Relaxed point defects in Ba2In5P5 (Pnma)

Each is one defect in a periodic cell, named by the atoms that it adds and removes. Nearby atoms may have rearranged, and its site needn't be the most stable one. Unless it was free, the lattice is the bulk crystal's, which may come from another functional.

One interstitial In atom (Ba24In61P60, charge +2, atomic moments summing to 0.5 μB), relaxed in r2SCAN+rVV10:
145
Lattice="0 -12.5109 0 -17.3158 0 0 0 0 -17.5192" pbc="T T T"
P -15.322 -9.392 -17.336
P -15.324 -5.203 -17.338
P -15.361 -1.042 -17.33
In -5.799 -1.046 -17.176
In -5.744 -9.365 -17.093
In -5.743 -5.231 -17.092
In -2.808 -1.046 -16.749
P -7.239 -11.445 -16.51
In -3.018 -9.359 -16.486
P -7.22 -7.299 -16.477
In -3.017 -5.247 -16.488
P -7.242 -3.155 -16.51
Ba -16.984 -11.454 -15.405
Ba -16.922 -7.301 -15.434
Ba -16.985 -3.148 -15.407
P -12.118 -11.486 -15.343
In -13.689 -9.397 -15.323
Ba -9.48 -9.365 -15.285
P -12.118 -7.3 -15.347
In -13.691 -5.204 -15.325
Ba -9.482 -5.224 -15.285
P -12.119 -3.116 -15.343
In -13.724 -1.046 -15.326
Ba -9.446 -1.039 -15.282
In -4.6 -1.043 -14.535
In -6.078 -11.194 -14.196
P -1.78 -9.32 -14.192
In -5.922 -7.299 -14.221
P -1.78 -5.28 -14.192
In -6.083 -3.4 -14.194
P -1.955 -1.046 -14.15
In -3.245 -7.3 -13.574
In -3.211 -11.228 -13.459
In -3.215 -3.376 -13.459
P -15.44 -9.393 -13.396
P -15.44 -5.213 -13.397
P -15.507 -1.047 -13.404
P -6.803 -9.28 -12.788
P -6.804 -5.32 -12.791
P -6.742 -1.045 -12.836
In -11.901 -11.486 -12.685
In -11.903 -7.299 -12.687
In -11.902 -3.112 -12.686
In -14.593 -11.486 -12.097
P -10.491 -9.392 -12.13
In -14.586 -7.303 -12.091
P -10.491 -5.205 -12.132
In -14.594 -3.12 -12.097
P -10.447 -1.045 -12.134
Ba -0.655 -9.368 -10.997
Ba -0.656 -5.224 -10.996
Ba -0.689 -1.04 -10.989
Ba -8.333 -11.456 -10.851
P -3.434 -11.45 -10.896
In -5.006 -9.345 -10.888
P -3.387 -7.3 -10.929
In -5.007 -5.256 -10.889
P -3.435 -3.151 -10.894
Ba -8.333 -3.144 -10.85
In -4.992 -1.044 -10.888
Ba -8.397 -7.299 -10.805
P -15.831 -11.474 -9.79
In -11.635 -9.388 -9.803
P -15.823 -7.299 -9.784
In -11.635 -5.203 -9.805
P -15.832 -3.121 -9.791
In -11.612 -1.042 -9.806
In -14.351 -9.391 -9.24
In -14.352 -5.206 -9.24
In -14.339 -1.043 -9.245
P -6.655 -9.38 -8.926
P -6.654 -5.22 -8.925
P -6.653 -1.046 -8.942
P -10.65 -11.466 -8.565
P -10.681 -7.296 -8.555
P -10.649 -3.128 -8.563
In -2.927 -11.462 -8.219
In -2.93 -7.3 -8.247
In -2.927 -3.134 -8.218
In -5.671 -11.471 -7.716
P -1.44 -9.381 -7.719
In -5.667 -7.301 -7.695
P -1.441 -5.218 -7.719
In -5.671 -3.129 -7.712
P -1.435 -1.043 -7.728
In -12.292 -11.465 -6.563
P -13.881 -9.386 -6.579
Ba -9.013 -9.38 -6.619
P -13.881 -5.207 -6.58
Ba -9.012 -5.215 -6.618
In -12.293 -3.127 -6.562
P -13.87 -1.041 -6.585
Ba -9.004 -1.041 -6.627
Ba -16.562 -11.472 -6.496
Ba -16.563 -7.301 -6.492
In -12.308 -7.297 -6.548
Ba -16.564 -3.13 -6.495
P -6.843 -11.468 -5.416
In -2.733 -9.373 -5.438
P -6.849 -7.3 -5.398
In -2.734 -5.219 -5.438
P -6.845 -3.13 -5.413
In -2.728 -1.04 -5.443
In -5.43 -9.382 -4.862
In -5.431 -5.215 -4.861
In -5.428 -1.044 -4.887
P -10.542 -11.469 -4.633
P -10.55 -7.297 -4.627
P -10.543 -3.126 -4.633
P -1.891 -11.463 -4.14
P -1.893 -7.297 -4.128
P -1.891 -3.129 -4.142
In -14.082 -9.39 -3.931
In -14.084 -5.207 -3.93
In -14.078 -1.045 -3.935
P -15.494 -11.473 -3.372
P -15.489 -7.3 -3.374
P -15.496 -3.126 -3.371
In -11.403 -9.386 -3.33
In -11.404 -5.211 -3.328
In -11.397 -1.044 -3.328
Ba -7.995 -11.458 -2.339
In -3.661 -11.447 -2.251
Ba -7.983 -7.301 -2.294
Ba -7.996 -3.147 -2.337
In -3.662 -3.147 -2.254
P -5.251 -9.378 -2.197
Ba -0.321 -9.37 -2.171
In -3.655 -7.297 -2.22
P -5.253 -5.215 -2.197
Ba -0.325 -5.226 -2.172
P -5.224 -1.042 -2.228
Ba -0.321 -1.041 -2.194
In -14.353 -7.297 -1.052
In -14.356 -11.479 -1.05
P -10.148 -9.386 -1.034
P -10.149 -5.21 -1.033
In -14.356 -3.114 -1.049
P -10.122 -1.044 -1.036
In -11.629 -11.481 -0.495
In -11.633 -7.299 -0.5
In -11.629 -3.118 -0.495
P -1.988 -3.195 -0.251
P -1.987 -11.407 -0.249
P -2.017 -7.303 -0.21

One interstitial In atom (Ba24In61P60, charge -2, atomic moments summing to 0.5 μB), loosely relaxed in r2SCAN+rVV10:
145
Lattice="0 -12.5109 0 -17.3158 0 0 0 0 -17.5192" pbc="T T T"
P -15.535 -9.298 -17.38
P -15.549 -1.122 -17.387
P -15.319 -5.228 -17.299
In -5.675 -9.423 -17.083
In -5.647 -5.205 -17.11
In -5.703 -1.049 -17.067
P -7.083 -7.272 -16.569
P -7.173 -11.478 -16.51
In -2.97 -9.414 -16.515
In -2.964 -5.235 -16.506
P -7.142 -3.185 -16.543
In -2.989 -1.065 -16.519
Ba -16.967 -11.506 -15.384
Ba -17.058 -7.28 -15.382
Ba -17.108 -3.184 -15.391
In -13.326 -11.797 -15.275
P -10.886 -11.329 -15.293
In -13.994 -9.188 -15.275
P -12.141 -7.39 -15.31
In -13.661 -5.257 -15.296
Ba -9.368 -5.278 -15.276
P -11.889 -3.343 -15.335
In -14.086 -1.824 -15.205
Ba -9.065 -9.155 -15.054
Ba -9.239 -1.244 -15.132
In -5.938 -11.492 -14.215
P -1.853 -9.421 -14.191
In -5.882 -7.281 -14.235
P -1.872 -5.234 -14.157
In -5.934 -3.17 -14.221
P -1.879 -1.054 -14.197
In -3.265 -11.489 -13.614
In -3.227 -7.341 -13.591
In -3.263 -3.136 -13.605
P -15.435 -5.236 -13.37
P -15.664 -9.294 -13.247
P -15.821 -1.115 -13.176
P -6.713 -9.377 -12.868
P -6.8 -5.245 -12.896
P -6.761 -1.079 -12.882
In -11.811 -11.476 -12.762
In -11.931 -7.341 -12.67
In -11.928 -3.146 -12.687
In -14.652 -11.503 -12.183
P -10.509 -5.245 -12.102
In -14.644 -3.125 -12.059
P -10.504 -1.083 -12.052
P -10.494 -9.387 -12.029
In -14.62 -7.293 -12.019
Ba -0.647 -5.226 -11.082
Ba -0.725 -9.411 -11.039
In -5.032 -5.242 -10.978
In -5.02 -1.072 -10.962
Ba -0.794 -1.074 -10.983
Ba -8.339 -11.492 -10.911
P -3.436 -11.493 -10.943
In -4.996 -9.398 -10.943
Ba -8.345 -7.313 -10.865
P -3.419 -7.311 -10.942
Ba -8.355 -3.157 -10.887
P -3.444 -3.165 -10.946
P -15.838 -11.484 -9.786
In -11.659 -9.399 -9.754
In -11.659 -5.24 -9.792
In -11.664 -1.067 -9.771
P -15.872 -7.31 -9.712
P -15.863 -3.162 -9.717
In -14.388 -9.409 -9.226
In -14.379 -5.232 -9.203
In -14.39 -1.059 -9.232
P -6.663 -9.41 -8.961
P -6.665 -5.238 -8.964
P -6.67 -1.067 -8.965
P -10.673 -11.495 -8.541
P -10.678 -7.312 -8.535
P -10.681 -3.154 -8.542
In -2.954 -11.493 -8.277
In -2.943 -7.318 -8.287
In -2.954 -3.16 -8.285
In -5.688 -11.497 -7.725
P -1.467 -9.409 -7.735
In -5.68 -7.324 -7.729
P -1.462 -5.237 -7.747
In -5.688 -3.15 -7.73
P -1.475 -1.069 -7.722
P -13.903 -9.408 -6.551
Ba -9.021 -9.408 -6.626
P -13.898 -5.235 -6.555
Ba -9.025 -5.233 -6.624
P -13.905 -1.06 -6.554
Ba -9.024 -1.066 -6.624
Ba -16.584 -11.494 -6.464
In -12.314 -11.49 -6.537
Ba -16.599 -7.32 -6.474
In -12.32 -7.319 -6.537
Ba -16.598 -3.157 -6.474
In -12.319 -3.149 -6.535
In -2.752 -9.396 -5.459
In -2.747 -5.234 -5.465
In -2.759 -1.069 -5.453
P -6.856 -11.492 -5.415
P -6.856 -7.322 -5.422
P -6.859 -3.151 -5.418
In -5.441 -9.407 -4.859
In -5.438 -5.236 -4.876
In -5.447 -1.068 -4.85
P -10.548 -11.494 -4.632
P -10.552 -7.317 -4.64
P -10.561 -3.154 -4.624
P -1.9 -11.488 -4.172
P -1.896 -7.309 -4.155
P -1.898 -3.159 -4.16
In -14.073 -9.409 -3.885
In -14.087 -5.234 -3.909
In -14.083 -1.058 -3.884
P -15.503 -7.318 -3.379
P -15.5 -3.157 -3.371
P -15.466 -11.485 -3.284
In -11.38 -9.405 -3.314
In -11.404 -5.249 -3.309
In -11.394 -1.063 -3.303
Ba -7.976 -11.498 -2.258
Ba -7.968 -7.325 -2.277
Ba -7.99 -3.166 -2.267
In -3.647 -11.493 -2.232
P -5.231 -9.405 -2.219
Ba -0.375 -9.399 -2.174
In -3.655 -7.31 -2.232
P -5.241 -5.232 -2.234
In -3.658 -3.153 -2.241
P -5.244 -1.064 -2.212
Ba -0.374 -1.072 -2.177
Ba -0.323 -5.234 -2.122
P -10.113 -9.392 -1.064
In -14.386 -7.303 -1.035
P -10.159 -5.261 -1.029
In -14.389 -3.129 -1.015
P -10.129 -1.079 -1.048
In -14.381 -11.477 -0.879
In -11.633 -3.141 -0.454
In -11.644 -7.371 -0.443
In -11.518 -11.474 -0.315
P -2.006 -11.495 -0.236
P -2.013 -7.316 -0.235
P -2.024 -3.151 -0.247

One interstitial P atom (Ba24In60P61, charge +1), loosely relaxed in r2SCAN+rVV10:
145
Lattice="0 -12.5109 0 -17.3158 0 0 0 0 -17.5192" pbc="T T T"
P -15.334 -9.367 -17.326
P -15.324 -5.218 -17.327
P -15.329 -1.042 -17.333
In -5.7 -9.309 -17.058
In -5.703 -5.19 -17.077
In -5.687 -1 -17.044
P -7.18 -11.403 -16.554
In -2.977 -9.39 -16.483
P -7.199 -7.241 -16.468
In -2.982 -5.218 -16.48
P -7.155 -3.084 -16.515
In -2.965 -1.044 -16.486
Ba -9.568 -0.866 -15.73
Ba -16.971 -11.467 -15.397
P -12.131 -11.422 -15.408
Ba -16.983 -7.312 -15.382
Ba -16.973 -3.141 -15.402
P -12.092 -3.116 -15.354
In -13.685 -9.335 -15.335
Ba -9.379 -9.304 -15.276
P -12.073 -7.267 -15.328
In -13.676 -5.206 -15.333
In -13.681 -1.04 -15.338
Ba -9.292 -5.024 -15.074
In -5.936 -11.357 -14.281
In -5.834 -3.213 -14.265
P -1.841 -9.424 -14.152
In -5.917 -7.267 -14.183
P -1.81 -5.227 -14.165
P -1.804 -1.043 -14.163
In -3.257 -11.514 -13.584
In -3.227 -7.317 -13.6
In -3.178 -3.131 -13.574
P -15.406 -9.406 -13.383
P -15.424 -5.223 -13.395
P -15.423 -1.048 -13.405
P -8.65 -2.018 -13.087
P -6.684 -1.033 -12.981
P -6.77 -9.369 -12.881
In -11.84 -11.41 -12.78
P -6.732 -5.194 -12.832
In -11.89 -7.298 -12.674
In -11.905 -3.184 -12.692
P -10.451 -1.067 -12.181
In -14.533 -11.504 -12.107
P -10.444 -9.372 -12.123
In -14.577 -7.311 -12.08
P -10.486 -5.227 -12.056
In -14.594 -3.133 -12.098
In -5.005 -9.409 -10.962
Ba -0.707 -9.421 -11.043
Ba -0.709 -5.239 -11.041
Ba -0.697 -1.054 -11.035
Ba -8.299 -11.48 -10.881
P -3.458 -11.523 -10.939
Ba -8.291 -7.322 -10.881
P -3.388 -7.347 -10.94
In -4.971 -5.261 -10.932
P -3.414 -3.153 -10.927
In -5.029 -1.109 -10.883
Ba -8.326 -3.363 -10.456
P -15.796 -11.494 -9.823
In -11.628 -9.402 -9.815
P -15.866 -7.326 -9.797
In -11.679 -5.262 -9.771
P -15.839 -3.143 -9.803
In -11.604 -1.092 -9.743
In -14.354 -9.389 -9.252
In -14.397 -5.244 -9.226
In -14.357 -1.074 -9.238
P -6.653 -9.426 -8.962
P -6.545 -5.322 -8.872
P -6.669 -1.079 -8.919
P -10.636 -11.491 -8.58
P -10.652 -7.325 -8.558
P -10.727 -3.18 -8.487
In -2.941 -11.493 -8.276
In -2.912 -7.343 -8.282
In -2.917 -3.147 -8.272
In -5.668 -11.493 -7.711
P -1.439 -9.426 -7.736
In -5.617 -7.406 -7.668
P -1.456 -5.241 -7.735
In -5.634 -3.166 -7.675
P -1.449 -1.059 -7.732
In -12.306 -11.469 -6.586
P -13.892 -9.393 -6.59
Ba -8.995 -9.399 -6.632
In -12.303 -7.312 -6.557
P -13.927 -5.249 -6.564
Ba -8.997 -5.249 -6.582
Ba -9.015 -1.058 -6.587
P -13.903 -1.049 -6.594
Ba -16.583 -11.489 -6.496
Ba -16.605 -7.328 -6.469
Ba -16.606 -3.154 -6.474
In -12.361 -3.164 -6.514
P -6.835 -11.485 -5.409
In -2.725 -9.403 -5.445
P -6.834 -7.336 -5.388
In -2.738 -5.227 -5.446
P -6.843 -3.148 -5.393
In -2.733 -1.051 -5.441
In -5.41 -9.41 -4.828
In -5.426 -5.24 -4.848
In -5.421 -1.059 -4.84
P -10.556 -11.457 -4.669
P -10.547 -7.301 -4.637
P -10.57 -3.153 -4.647
P -1.884 -11.482 -4.13
P -1.884 -7.309 -4.14
P -1.892 -3.141 -4.138
In -14.091 -9.39 -3.928
In -14.087 -5.231 -3.905
In -14.134 -1.039 -3.935
P -15.528 -11.464 -3.371
P -15.503 -7.31 -3.352
P -15.511 -3.141 -3.361
In -11.447 -1.046 -3.432
In -11.402 -9.377 -3.342
In -11.395 -5.227 -3.305
Ba -7.932 -11.457 -2.311
Ba -7.939 -7.291 -2.27
Ba -7.929 -3.125 -2.273
In -3.637 -11.471 -2.205
P -5.22 -9.379 -2.184
In -3.63 -7.302 -2.21
P -5.219 -5.218 -2.197
In -3.641 -3.128 -2.207
P -5.226 -1.04 -2.189
Ba -0.353 -9.382 -2.135
Ba -0.347 -5.222 -2.131
Ba -0.357 -1.051 -2.136
P -10.201 -1.023 -1.197
In -14.393 -11.456 -1.051
P -10.124 -9.368 -1.053
In -14.327 -7.297 -1.045
P -10.104 -5.203 -1.021
In -14.359 -3.129 -1.045
In -11.663 -11.42 -0.59
In -11.596 -7.273 -0.471
In -11.627 -3.151 -0.529
P -1.996 -11.466 -0.199
P -2 -7.301 -0.194
P -2.002 -3.132 -0.198

One interstitial P atom (Ba24In60P61, charge +3), loosely relaxed in r2SCAN+rVV10:
145
Lattice="0 -12.5109 0 -17.3158 0 0 0 0 -17.5192" pbc="T T T"
P -15.319 -9.378 -17.318
P -15.332 -5.202 -17.307
In -6.016 -5.142 -17.304
P -15.338 -1.051 -17.31
In -5.721 -9.387 -17.084
In -5.816 -1.042 -17.124
P -4.168 -3.372 -16.619
P -7.199 -11.446 -16.48
P -7.155 -7.281 -16.495
P -7.397 -3.077 -16.462
In -3.016 -9.42 -16.439
In -3.018 -0.766 -16.426
In -2.998 -5.641 -16.228
Ba -16.943 -11.457 -15.38
Ba -16.921 -7.315 -15.366
P -12.108 -11.457 -15.331
In -13.681 -9.378 -15.313
Ba -9.407 -9.362 -15.254
P -12.099 -7.298 -15.335
In -13.681 -5.211 -15.309
Ba -16.946 -3.132 -15.336
P -12.104 -3.122 -15.333
In -13.688 -1.038 -15.313
Ba -9.473 -5.225 -15.242
Ba -9.489 -0.984 -15.244
In -5.895 -11.442 -14.219
P -1.797 -9.396 -14.158
In -5.852 -7.283 -14.234
In -6.027 -3.126 -14.233
P -1.84 -1.057 -14.152
P -1.745 -5.218 -14.037
In -3.2 -3.152 -13.57
In -3.208 -11.457 -13.524
In -3.163 -7.339 -13.479
P -15.416 -9.384 -13.362
P -15.411 -5.21 -13.359
P -15.43 -1.041 -13.363
P -6.705 -9.355 -12.911
P -6.666 -5.202 -12.911
P -6.671 -1.049 -12.914
In -11.878 -11.469 -12.676
In -11.873 -7.304 -12.681
In -11.867 -3.128 -12.682
In -14.567 -11.468 -12.06
P -10.455 -9.387 -12.127
In -14.563 -7.3 -12.06
P -10.449 -5.216 -12.125
In -14.563 -3.124 -12.064
P -10.45 -1.041 -12.119
Ba -0.665 -9.382 -10.996
Ba -0.671 -1.035 -10.988
Ba -8.294 -11.456 -10.892
P -3.395 -11.464 -10.911
In -4.992 -9.389 -10.943
Ba -8.297 -7.304 -10.894
P -3.413 -7.305 -10.897
In -4.966 -5.2 -10.928
Ba -0.656 -5.218 -10.934
Ba -8.303 -3.122 -10.88
P -3.388 -3.126 -10.917
In -4.963 -1.046 -10.934
P -15.816 -11.464 -9.766
In -11.609 -9.382 -9.797
P -15.806 -7.298 -9.763
In -11.603 -5.213 -9.793
P -15.803 -3.121 -9.77
In -11.605 -1.037 -9.791
In -14.328 -9.384 -9.223
In -14.323 -5.21 -9.225
In -14.327 -1.032 -9.222
P -6.642 -9.39 -8.965
P -6.637 -5.213 -8.97
P -6.634 -1.038 -8.974
P -10.627 -11.462 -8.566
P -10.628 -7.299 -8.566
P -10.628 -3.125 -8.566
In -2.913 -3.129 -8.255
In -2.916 -11.466 -8.237
In -2.915 -7.304 -8.222
In -5.663 -7.305 -7.75
In -5.657 -11.47 -7.732
P -1.427 -9.383 -7.703
P -1.436 -5.214 -7.687
In -5.663 -3.123 -7.75
P -1.436 -1.046 -7.7
In -12.268 -11.463 -6.557
P -13.855 -9.382 -6.566
Ba -8.985 -9.382 -6.636
In -12.273 -7.298 -6.563
P -13.849 -5.207 -6.568
Ba -8.992 -5.211 -6.643
In -12.272 -3.122 -6.566
P -13.851 -1.038 -6.568
Ba -8.989 -1.032 -6.644
Ba -16.547 -11.476 -6.485
Ba -16.535 -7.299 -6.488
Ba -16.527 -3.128 -6.496
P -6.816 -11.468 -5.416
In -2.705 -9.38 -5.42
P -6.816 -7.294 -5.433
In -2.691 -5.197 -5.399
P -6.823 -3.119 -5.435
In -2.698 -1.042 -5.413
In -5.406 -9.381 -4.868
In -5.412 -5.207 -4.913
In -5.407 -1.039 -4.866
P -10.525 -11.463 -4.621
P -10.532 -7.295 -4.626
P -10.532 -3.119 -4.628
P -1.87 -11.466 -4.109
P -1.879 -7.291 -4.093
P -1.839 -3.12 -4.086
In -14.078 -9.381 -3.917
In -14.075 -5.201 -3.92
In -14.08 -1.053 -3.92
P -15.487 -11.479 -3.348
In -11.39 -9.381 -3.325
P -15.485 -7.284 -3.349
In -11.388 -5.208 -3.326
P -15.502 -3.129 -3.339
In -11.393 -1.034 -3.326
Ba -8.013 -7.326 -2.37
Ba -8.042 -3.097 -2.391
Ba -7.986 -11.455 -2.312
P -5.231 -5.217 -2.251
In -3.684 -3.109 -2.274
In -3.653 -11.443 -2.224
P -5.26 -9.382 -2.197
Ba -0.29 -9.381 -2.158
In -3.673 -7.321 -2.224
P -5.239 -1.025 -2.193
Ba -0.338 -5.228 -2.112
Ba -0.33 -1.023 -2.121
In -14.346 -11.473 -1.026
P -10.135 -9.379 -1.022
In -14.341 -7.285 -1.028
P -10.114 -5.21 -1.034
In -14.334 -3.127 -1.025
P -10.136 -1.03 -1.03
In -11.622 -11.461 -0.482
In -11.613 -7.289 -0.486
In -11.603 -3.125 -0.482
P -1.972 -11.399 -0.233
P -2.026 -7.369 -0.204
P -2.218 -3.154 -0.085

One interstitial P atom (Ba24In60P61, charge -1), loosely relaxed in r2SCAN+rVV10:
145
Lattice="0 -12.5109 0 -17.3158 0 0 0 0 -17.5192" pbc="T T T"
P -15.309 -9.394 -17.294
P -15.373 -5.236 -17.3
P -15.379 -1.031 -17.298
In -5.638 -9.368 -17.084
In -5.698 -5.198 -17.06
In -5.692 -1.043 -17.068
P -7.119 -11.411 -16.539
In -2.941 -9.385 -16.491
P -7.137 -7.332 -16.533
In -2.982 -5.22 -16.493
P -7.171 -3.115 -16.496
In -2.98 -1.044 -16.49
P -10.882 -3.018 -15.783
Ba -17.012 -11.462 -15.364
Ba -17.014 -7.321 -15.369
Ba -16.987 -3.134 -15.358
P -12.114 -11.519 -15.319
In -13.663 -9.402 -15.291
Ba -9.426 -9.37 -15.317
P -12.114 -7.284 -15.326
In -13.866 -5.357 -15.215
In -13.878 -0.931 -15.204
Ba -9.207 -5.361 -15.111
Ba -9.109 -0.815 -15.016
P -12.751 -3.144 -14.834
In -5.891 -11.426 -14.217
P -1.827 -9.381 -14.152
In -5.922 -7.323 -14.212
P -1.85 -5.215 -14.171
In -5.924 -3.129 -14.207
P -1.848 -1.05 -14.17
In -3.225 -11.471 -13.586
In -3.247 -7.3 -13.595
In -3.251 -3.132 -13.596
P -15.434 -9.393 -13.369
P -15.603 -5.266 -13.259
P -15.614 -1.002 -13.245
P -6.813 -9.387 -12.891
P -6.756 -5.228 -12.875
P -6.716 -1.019 -12.862
In -11.938 -11.498 -12.667
In -11.932 -7.286 -12.67
In -12.074 -3.133 -12.399
P -10.518 -9.393 -12.136
P -10.55 -5.192 -12.082
P -10.552 -1.074 -12.07
In -14.619 -11.462 -12.011
In -14.616 -7.319 -12.019
In -14.765 -3.131 -11.946
In -5.042 -9.386 -10.978
Ba -0.706 -9.383 -11.034
In -5.018 -5.221 -10.953
Ba -0.759 -5.227 -11.018
Ba -0.765 -1.034 -11.011
Ba -8.37 -11.476 -10.872
P -3.429 -11.455 -10.934
Ba -8.378 -7.297 -10.887
P -3.44 -7.312 -10.941
Ba -8.355 -3.129 -10.908
P -3.433 -3.135 -10.935
In -4.998 -1.039 -10.936
In -11.69 -9.386 -9.817
In -11.703 -5.221 -9.765
In -11.702 -1.039 -9.758
P -15.902 -11.462 -9.729
P -15.898 -7.309 -9.735
P -15.988 -3.132 -9.647
In -14.411 -9.386 -9.203
In -14.434 -5.202 -9.192
In -14.436 -1.059 -9.192
P -6.677 -9.385 -8.975
P -6.676 -5.216 -8.968
P -6.667 -1.05 -8.962
P -10.707 -11.459 -8.566
P -10.709 -7.31 -8.565
P -10.703 -3.132 -8.555
In -2.953 -11.463 -8.267
In -2.957 -7.31 -8.272
In -2.952 -3.137 -8.269
In -5.69 -11.469 -7.734
P -1.467 -9.386 -7.725
In -5.692 -7.302 -7.736
P -1.479 -5.223 -7.717
In -5.686 -3.136 -7.727
P -1.482 -1.046 -7.716
Ba -9.015 -9.384 -6.666
In -12.344 -11.45 -6.564
P -13.946 -9.385 -6.559
In -12.342 -7.32 -6.558
Ba -9.021 -5.219 -6.643
In -12.343 -3.132 -6.553
Ba -9.02 -1.043 -6.644
Ba -16.611 -7.304 -6.453
P -13.927 -5.222 -6.542
P -13.925 -1.04 -6.543
Ba -16.61 -11.478 -6.449
Ba -16.625 -3.134 -6.394
P -6.845 -11.467 -5.419
In -2.729 -9.382 -5.435
P -6.844 -7.306 -5.419
In -2.749 -5.219 -5.437
P -6.851 -3.131 -5.417
In -2.749 -1.041 -5.435
In -5.419 -9.386 -4.861
In -5.437 -5.217 -4.847
In -5.437 -1.046 -4.849
P -10.551 -11.427 -4.707
P -10.551 -7.34 -4.694
P -10.555 -3.136 -4.687
P -1.872 -11.47 -4.136
P -1.868 -7.298 -4.135
P -1.886 -3.131 -4.136
In -14.09 -9.392 -3.896
In -14.067 -5.216 -3.881
In -14.058 -1.053 -3.882
In -11.36 -5.253 -3.393
In -11.35 -1.008 -3.412
P -15.49 -11.481 -3.326
In -11.398 -9.391 -3.335
P -15.494 -7.304 -3.329
P -15.458 -3.132 -3.273
Ba -7.926 -11.439 -2.307
Ba -7.931 -7.343 -2.303
Ba -7.935 -3.142 -2.288
In -3.62 -11.469 -2.212
P -5.192 -9.383 -2.21
In -3.62 -7.297 -2.215
P -5.216 -5.219 -2.199
In -3.634 -3.129 -2.208
P -5.213 -1.038 -2.202
Ba -0.322 -9.391 -2.117
Ba -0.33 -5.214 -2.123
Ba -0.332 -1.05 -2.124
P -10.046 -5.279 -1.181
P -10.032 -0.997 -1.218
In -14.332 -11.482 -1.003
P -10.164 -9.396 -1.03
In -14.345 -7.302 -1.005
In -14.27 -3.13 -0.932
In -11.482 -3.132 -0.651
In -11.586 -11.557 -0.489
In -11.599 -7.252 -0.503
P -1.98 -11.475 -0.205
P -1.98 -7.295 -0.212
P -1.998 -3.131 -0.201

One interstitial P atom (Ba24In60P61, charge -3), loosely relaxed in r2SCAN+rVV10:
145
Lattice="0 -12.5109 0 -17.3158 0 0 0 0 -17.5192" pbc="T T T"
P -15.35 -1.034 -17.353
P -15.365 -9.364 -17.342
P -15.349 -5.2 -17.346
P -7.569 -3.191 -17.179
In -5.722 -9.39 -17.003
In -5.822 -5.087 -16.992
In -3.047 -5.236 -16.555
In -5.978 -1.293 -16.567
In -2.984 -9.394 -16.503
In -3.156 -1.097 -16.479
P -7.206 -11.442 -16.384
P -7.162 -7.294 -16.424
Ba -9.666 -0.986 -15.527
Ba -17.002 -11.464 -15.412
P -12.168 -11.411 -15.388
Ba -16.991 -7.283 -15.406
P -12.112 -7.259 -15.362
Ba -17.03 -3.117 -15.417
P -12.136 -3.125 -15.37
In -13.714 -9.327 -15.338
In -13.705 -5.199 -15.342
In -13.713 -1.028 -15.344
Ba -9.368 -9.317 -15.24
Ba -9.058 -5.016 -15.102
In -5.588 -3.959 -14.354
P -1.804 -9.37 -14.191
P -1.8 -5.224 -14.233
P -7.199 -2.055 -14.22
P -1.823 -1.024 -14.199
In -5.929 -11.333 -14.111
In -5.938 -7.35 -14.114
In -3.223 -11.454 -13.605
In -3.223 -7.282 -13.619
In -3.171 -3.093 -13.491
P -15.444 -9.357 -13.394
P -15.437 -5.193 -13.403
P -15.446 -1.03 -13.404
P -6.768 -9.356 -12.75
In -11.89 -11.438 -12.732
In -11.878 -7.242 -12.722
In -11.855 -3.088 -12.718
P -6.732 -5.428 -12.597
P -6.695 -0.739 -12.587
P -10.449 -0.987 -12.174
In -14.573 -11.451 -12.107
P -10.499 -9.345 -12.138
In -14.561 -7.277 -12.091
P -10.46 -5.181 -12.118
In -14.55 -3.113 -12.109
Ba -0.683 -9.375 -11.07
Ba -0.683 -5.21 -11.079
Ba -8.206 -3.063 -11.018
Ba -0.702 -1.039 -11.037
P -3.315 -11.453 -10.919
In -4.956 -9.389 -10.909
P -3.31 -7.337 -10.926
P -3.296 -3.182 -10.858
In -4.845 -1.074 -10.879
Ba -8.352 -11.383 -10.778
Ba -8.328 -7.313 -10.795
In -4.905 -5.281 -10.847
In -11.622 -1.013 -9.861
P -15.842 -11.455 -9.808
In -11.658 -9.359 -9.828
P -15.839 -7.288 -9.8
In -11.629 -5.183 -9.821
P -15.829 -3.115 -9.815
In -14.359 -5.201 -9.256
In -14.351 -1.026 -9.273
In -14.372 -9.372 -9.247
P -6.576 -9.369 -8.888
P -6.591 -5.184 -8.911
P -6.563 -1.036 -8.928
P -10.688 -11.444 -8.57
P -10.683 -7.285 -8.566
P -10.642 -3.093 -8.61
In -2.895 -11.457 -8.259
In -2.889 -7.292 -8.264
In -2.836 -3.136 -8.251
In -5.622 -11.479 -7.665
P -1.42 -9.377 -7.702
In -5.619 -7.257 -7.665
P -1.36 -5.228 -7.74
In -5.566 -3.112 -7.704
P -1.391 -1.022 -7.714
Ba -8.969 -5.196 -6.671
Ba -8.952 -1.029 -6.667
In -12.319 -11.45 -6.576
P -13.907 -9.368 -6.585
Ba -8.978 -9.372 -6.616
In -12.313 -7.283 -6.568
P -13.901 -5.196 -6.599
In -12.314 -3.11 -6.628
P -13.909 -1.028 -6.613
Ba -16.598 -11.46 -6.481
Ba -16.59 -7.299 -6.472
Ba -16.602 -3.121 -6.478
In -2.726 -5.214 -5.486
P -6.802 -3.12 -5.476
In -2.753 -1.041 -5.465
P -6.84 -11.462 -5.375
In -2.746 -9.379 -5.432
P -6.854 -7.281 -5.387
In -5.442 -9.366 -4.818
In -5.396 -5.204 -4.845
In -5.417 -1.041 -4.773
P -10.554 -11.455 -4.681
P -10.548 -7.284 -4.668
P -10.597 -3.121 -4.709
P -1.908 -11.465 -4.126
P -1.879 -7.297 -4.143
P -1.901 -3.127 -4.145
In -14.132 -1.042 -3.956
In -14.085 -9.376 -3.922
In -14.102 -5.203 -3.94
P -15.527 -11.457 -3.38
In -11.38 -9.37 -3.355
P -15.515 -7.297 -3.372
In -11.416 -5.217 -3.353
P -15.527 -3.126 -3.364
In -11.449 -1.02 -3.415
Ba -8.065 -3.113 -2.578
Ba -7.845 -11.505 -2.152
In -3.689 -11.512 -2.209
P -5.228 -9.377 -2.168
Ba -7.869 -7.255 -2.186
In -3.649 -7.273 -2.223
P -5.227 -5.219 -2.247
In -3.69 -3.122 -2.217
P -5.267 -1.055 -2.172
Ba -0.396 -9.398 -2.143
Ba -0.384 -5.208 -2.144
Ba -0.398 -1.045 -2.148
P -10.222 -1.012 -1.158
In -14.39 -11.447 -1.057
P -10.131 -9.368 -1.054
In -14.354 -7.288 -1.056
P -10.154 -5.216 -1.076
In -14.348 -3.118 -1.056
In -11.666 -11.422 -0.556
In -11.621 -7.277 -0.501
In -11.618 -3.148 -0.52
P -2.077 -11.528 -0.179
P -1.983 -7.333 -0.229
P -2.032 -3.116 -0.215
